Relaxed structures: Fm-3m HoS(100) on Im-3m W(110)

5 cells of HoS(100) on 10 of W(110), with [001] along [1-13]; the film is strained by −1.0% and −4.3% in the plane and +0.6% along its normal. The learned potential PET-MAD placed the film on the substrate, for up to three pairs of terminations. DFT then relaxed up to 6 Å on each side of the interface, with the rest of the substrate held and the rest of the film rigid, and the same atoms of each slab alone.

The interface (25 Ho, 25 S and 60 W atoms), relaxed in r2SCAN+rVV10:
110
Lattice="0.9119 5.1584 0 -13.6782 0 0 0 0 40.32" pbc="T T F"
W -12.765 1.292 7.201
W -10.03 1.292 7.201
W -7.294 1.292 7.201
W -4.559 1.292 7.201
W -1.823 1.292 7.201
W -10.942 3.872 7.201
W -8.206 3.872 7.201
W -5.47 3.872 7.201
W -2.735 3.872 7.201
W 0.001 3.872 7.201
W -10.941 0.001 9.352
W -8.206 0.001 9.352
W -5.47 0.001 9.352
W -2.734 0.001 9.352
W 0.001 0.001 9.352
W -11.853 2.58 9.352
W -9.118 2.58 9.352
W -6.382 2.58 9.352
W -3.646 2.58 9.352
W -0.911 2.58 9.352
W -12.766 1.29 11.58
W -10.031 1.29 11.58
W -7.295 1.29 11.58
W -4.559 1.29 11.58
W -1.824 1.29 11.58
W -10.943 3.869 11.58
W -8.207 3.869 11.58
W -5.471 3.869 11.58
W -2.736 3.869 11.58
W 0 3.869 11.58
W -10.943 0 13.812
W -2.734 0.003 13.817
W -0.002 0.002 13.814
W -11.855 2.581 13.812
W -9.119 2.577 13.812
W -6.384 2.579 13.818
W -3.648 2.579 13.816
W -0.911 2.579 13.818
W -7.293 5.156 13.814
W -4.561 5.156 13.817
W -10.024 1.294 16.035
W -4.574 1.287 16.044
W -10.949 3.865 16.035
W -2.722 3.872 16.044
W -12.782 1.29 16.059
W -7.284 1.294 16.068
W -1.81 1.296 16.067
W -8.192 3.868 16.059
W -5.485 3.862 16.067
W -0.011 3.865 16.068
W -10.943 0.001 18.232
W -5.469 0.014 18.25
W -9.136 2.537 18.21
W -11.838 2.621 18.211
W -3.648 2.579 18.162
W -1.826 5.144 18.248
W -13.661 0.013 18.262
W -7.313 5.145 18.261
W -6.381 2.59 18.355
W -0.914 2.567 18.354
Ho -12.04 1.5 20.949
Ho -8.947 3.655 20.948
Ho -6.831 0.503 21.015
Ho -3.654 2.577 21.015
Ho -0.478 4.653 21.015
S -0.994 2.085 21.72
S -6.314 3.071 21.719
S -3.199 5.156 21.731
S -9.417 1.054 21.82
S -11.569 4.101 21.82
S -6.754 0.507 24.399
S -12.046 1.548 24.432
S -3.655 2.578 24.396
S -8.942 3.607 24.432
S -0.555 4.649 24.399
Ho -9.398 1.028 24.49
Ho -1.012 2.07 24.464
Ho -6.297 3.086 24.464
Ho -11.59 4.128 24.49
Ho -3.199 5.157 24.462
Ho -6.755 0.514 27.226
S -9.4 1.03 27.226
Ho -12.044 1.546 27.226
S -1.01 2.062 27.226
Ho -3.655 2.578 27.226
S -6.299 3.093 27.226
Ho -8.944 3.609 27.226
S -11.588 4.125 27.226
Ho -0.555 4.641 27.226
S -3.199 5.157 27.226
S -6.757 0.512 29.94
S -12.046 1.544 29.94
S -3.656 2.576 29.94
S -8.945 3.607 29.94
S -0.556 4.639 29.94
Ho -9.4 1.027 30.045
Ho -1.011 2.059 30.045
Ho -6.3 3.091 30.045
Ho -11.589 4.122 30.045
Ho -3.2 5.154 30.045
Ho -6.756 0.513 32.588
Ho -12.045 1.544 32.588
Ho -3.656 2.576 32.588
Ho -8.945 3.608 32.588
Ho -0.556 4.639 32.588
S -9.402 1.029 32.963
S -1.012 2.06 32.963
S -6.301 3.092 32.963
S -11.59 4.124 32.963
S -3.201 5.155 32.963

The strained slab of Fm-3m HoS(100) alone (25 Ho and 25 S atoms), relaxed in r2SCAN+rVV10:
50
Lattice="0.9119 5.1584 0 -13.6782 0 0 0 0 25.6" pbc="T T F"
S -9.398 1.026 7.084
S -1.009 2.058 7.084
S -6.298 3.09 7.084
S -11.587 4.121 7.084
S -3.197 5.153 7.084
Ho -6.754 0.51 7.494
Ho -12.043 1.542 7.494
Ho -3.653 2.574 7.494
Ho -8.942 3.606 7.494
Ho -0.553 4.637 7.494
Ho -9.398 1.026 9.943
Ho -1.009 2.058 9.943
Ho -6.298 3.09 9.943
Ho -11.587 4.121 9.943
Ho -3.197 5.153 9.943
S -6.754 0.51 10.122
S -12.043 1.542 10.122
S -3.653 2.574 10.122
S -8.942 3.606 10.122
S -0.553 4.637 10.122
Ho -6.754 0.511 12.804
S -9.398 1.027 12.804
Ho -12.043 1.543 12.804
S -1.009 2.059 12.804
Ho -3.654 2.575 12.804
S -6.298 3.091 12.804
Ho -8.942 3.607 12.804
S -11.587 4.122 12.804
Ho -0.553 4.638 12.804
S -3.198 5.154 12.804
S -6.755 0.51 15.519
S -12.044 1.541 15.519
S -3.655 2.573 15.519
S -8.944 3.605 15.519
S -0.554 4.636 15.519
Ho -9.399 1.024 15.624
Ho -1.01 2.056 15.624
Ho -6.298 3.088 15.624
Ho -11.587 4.12 15.624
Ho -3.198 5.151 15.624
Ho -6.755 0.51 18.166
Ho -12.044 1.542 18.166
Ho -3.655 2.574 18.166
Ho -8.944 3.605 18.166
Ho -0.554 4.637 18.166
S -9.4 1.026 18.542
S -1.011 2.058 18.542
S -6.3 3.089 18.542
S -11.589 4.121 18.542
S -3.2 5.153 18.542
